Relaxed structures: Au(111) on LaAlO3(10−10) (rhombohedral perovskite structure)

The metal film is strained to fit the substrate, and the learned potential PET-MAD placed it. DFT then relaxed the substrate's upper half and the film's two nearest planes, with the rest of the film rigid.

The substrate's slab alone (24 Al, 24 La and 72 O atoms), relaxed in r2SCAN+rVV10:
120
Lattice="-2.028 4.9542 0 -24.2049 -9.9083 0 0 0 29.72" pbc="T T F"
O -21.245 -8.366 5.501
O -9.143 -3.412 5.501
O -16.99 -1.504 5.5
O -4.887 3.45 5.5
La -13.257 -5.385 6.414
La -21.306 -2.979 6.414
La -1.154 -0.43 6.414
La -9.204 1.975 6.414
O -20.53 -5.211 6.62
O -14.267 -3.25 6.619
O -8.427 -0.256 6.62
O -2.165 1.704 6.619
Al -16.201 -6.616 6.667
Al -24.27 -4.164 6.667
Al -4.099 -1.662 6.667
Al -12.167 0.79 6.667
O -24.778 -5.816 6.94
O -17.72 -5.791 6.94
O -12.676 -0.862 6.94
O -5.618 -0.837 6.94
O -23.637 -8.256 7.311
O -18.623 -3.253 7.312
O -11.534 -3.302 7.311
O -6.52 1.701 7.312
Al -19.168 -4.97 7.87
Al -13.128 -2.465 7.869
Al -7.066 -0.016 7.87
Al -1.026 2.49 7.869
La -22.152 -6.216 8.011
La -16.13 -3.669 8.011
La -10.05 -1.262 8.011
La -4.028 1.285 8.011
O -15.211 -5.984 8.05
O -23.121 -3.922 8.05
O -3.108 -1.03 8.05
O -11.018 1.033 8.05
O -19.656 -6.692 8.636
O -7.554 -1.738 8.636
O -14.684 -1.581 8.636
O -2.582 3.373 8.636
O -20.601 -4.134 8.993
O -13.562 -4.066 8.992
O -8.498 0.82 8.993
O -1.46 0.888 8.992
O -24.276 -6.815 9.473
O -18.064 -4.731 9.473
O -12.173 -1.861 9.473
O -5.961 0.223 9.473
La -23.248 -9.512 9.594
Al -14.108 -5.771 9.596
La -11.146 -4.558 9.594
Al -22.185 -3.3 9.596
La -19.222 -2.089 9.595
Al -2.006 -0.817 9.596
Al -10.082 1.654 9.596
La -7.12 2.866 9.595
O -21.715 -7.362 10.194
O -16.621 -2.546 10.194
O -9.612 -2.408 10.194
O -4.518 2.408 10.194
O -15.58 -4.996 10.493
O -22.691 -4.886 10.493
O -3.478 -0.042 10.493
O -10.588 0.069 10.493
Al -23.206 -6.616 11.062
La -20.122 -5.34 11.054
Al -17.161 -4.123 11.063
La -14.068 -2.871 11.053
Al -11.103 -1.662 11.062
La -8.02 -0.386 11.054
Al -5.059 0.831 11.063
La -1.965 2.083 11.053
O -19.253 -7.641 11.174
O -7.15 -2.687 11.174
O -15.061 -0.621 11.174
O -2.959 4.333 11.174
O -23.755 -8.322 11.652
O -11.653 -3.367 11.652
O -18.749 -3.293 11.652
O -6.646 1.661 11.652
O -24.654 -5.847 12.02
O -17.654 -5.688 12.02
O -12.552 -0.893 12.02
O -5.552 -0.734 12.02
O -22.101 -6.42 12.611
O -16.236 -3.489 12.611
O -9.999 -1.465 12.611
O -4.133 1.465 12.611
La -15.165 -6.162 12.652
La -23.212 -3.763 12.652
La -3.062 -1.208 12.652
La -11.11 1.191 12.652
Al -18.148 -7.412 12.781
Al -26.215 -4.964 12.78
Al -6.045 -2.458 12.781
Al -14.113 -0.01 12.78
O -20.727 -4.175 13.333
O -13.682 -4.126 13.333
O -8.625 0.779 13.333
O -1.579 0.828 13.333
O -19.592 -6.586 13.719
O -14.563 -1.611 13.719
O -7.489 -1.632 13.719
O -2.461 3.343 13.719
O -23.058 -9.129 14.036
Al -21.114 -5.766 13.984
O -10.955 -4.175 14.036
Al -15.073 -3.263 13.984
O -18.817 -2.229 14.036
Al -9.012 -0.812 13.984
Al -2.971 1.691 13.984
O -6.715 2.725 14.036
La -24.059 -6.998 14.245
La -18.037 -4.449 14.245
La -11.957 -2.044 14.245
La -5.935 0.505 14.245
O -22.36 -5.9 15.145
O -16.055 -4.043 15.144
O -10.257 -0.946 15.145
O -3.952 0.912 15.144

The strained film alone (72 Au atoms), relaxed in r2SCAN+rVV10:
72
Lattice="-2.028 4.9542 0 -24.2049 -9.9083 0 0 0 29.72" pbc="T T F"
Au -22.443 -8.206 17.551
Au -19.753 -7.106 17.551
Au -24.802 -6.28 17.551
Au -17.064 -6.005 17.551
Au -22.112 -5.179 17.551
Au -14.374 -4.904 17.551
Au -19.423 -4.078 17.551
Au -11.685 -3.803 17.551
Au -16.733 -2.977 17.551
Au -8.996 -2.702 17.551
Au -14.044 -1.876 17.551
Au -6.306 -1.601 17.551
Au -11.354 -0.775 17.551
Au -3.617 -0.5 17.551
Au -8.665 0.326 17.551
Au -0.927 0.601 17.551
Au -5.976 1.427 17.551
Au -3.286 2.527 17.551
Au -23.093 -6.615 19.817
Au -20.403 -5.514 19.817
Au -25.451 -4.688 19.817
Au -17.714 -4.413 19.817
Au -22.762 -3.587 19.817
Au -15.024 -3.312 19.817
Au -20.072 -2.486 19.817
Au -12.335 -2.211 19.817
Au -17.383 -1.386 19.817
Au -9.645 -1.11 19.817
Au -14.694 -0.285 19.817
Au -6.956 -0.009 19.817
Au -12.004 0.816 19.817
Au -4.267 1.092 19.817
Au -9.315 1.917 19.817
Au -1.577 2.192 19.817
Au -6.625 3.018 19.817
Au -3.936 4.119 19.817
Au -24.073 -8.042 22.066
Au -21.384 -6.941 22.066
Au -18.694 -5.841 22.066
Au -23.742 -5.015 22.066
Au -16.005 -4.74 22.066
Au -21.053 -3.914 22.066
Au -13.315 -3.639 22.066
Au -18.364 -2.813 22.066
Au -10.626 -2.538 22.066
Au -15.674 -1.712 22.066
Au -7.937 -1.437 22.066
Au -12.985 -0.611 22.066
Au -5.247 -0.336 22.066
Au -10.295 0.49 22.066
Au -2.558 0.765 22.066
Au -7.606 1.591 22.066
Au -4.916 2.692 22.066
Au -2.227 3.793 22.066
Au -22.391 -8.318 24.434
Au -19.701 -7.217 24.434
Au -24.749 -6.391 24.434
Au -17.012 -6.116 24.434
Au -22.06 -5.29 24.434
Au -14.322 -5.015 24.434
Au -19.37 -4.189 24.434
Au -11.633 -3.914 24.434
Au -16.681 -3.088 24.434
Au -8.943 -2.813 24.434
Au -13.991 -1.987 24.434
Au -6.254 -1.712 24.434
Au -11.302 -0.886 24.434
Au -3.564 -0.611 24.434
Au -8.613 0.215 24.434
Au -0.875 0.49 24.434
Au -5.923 1.316 24.434
Au -3.234 2.416 24.434
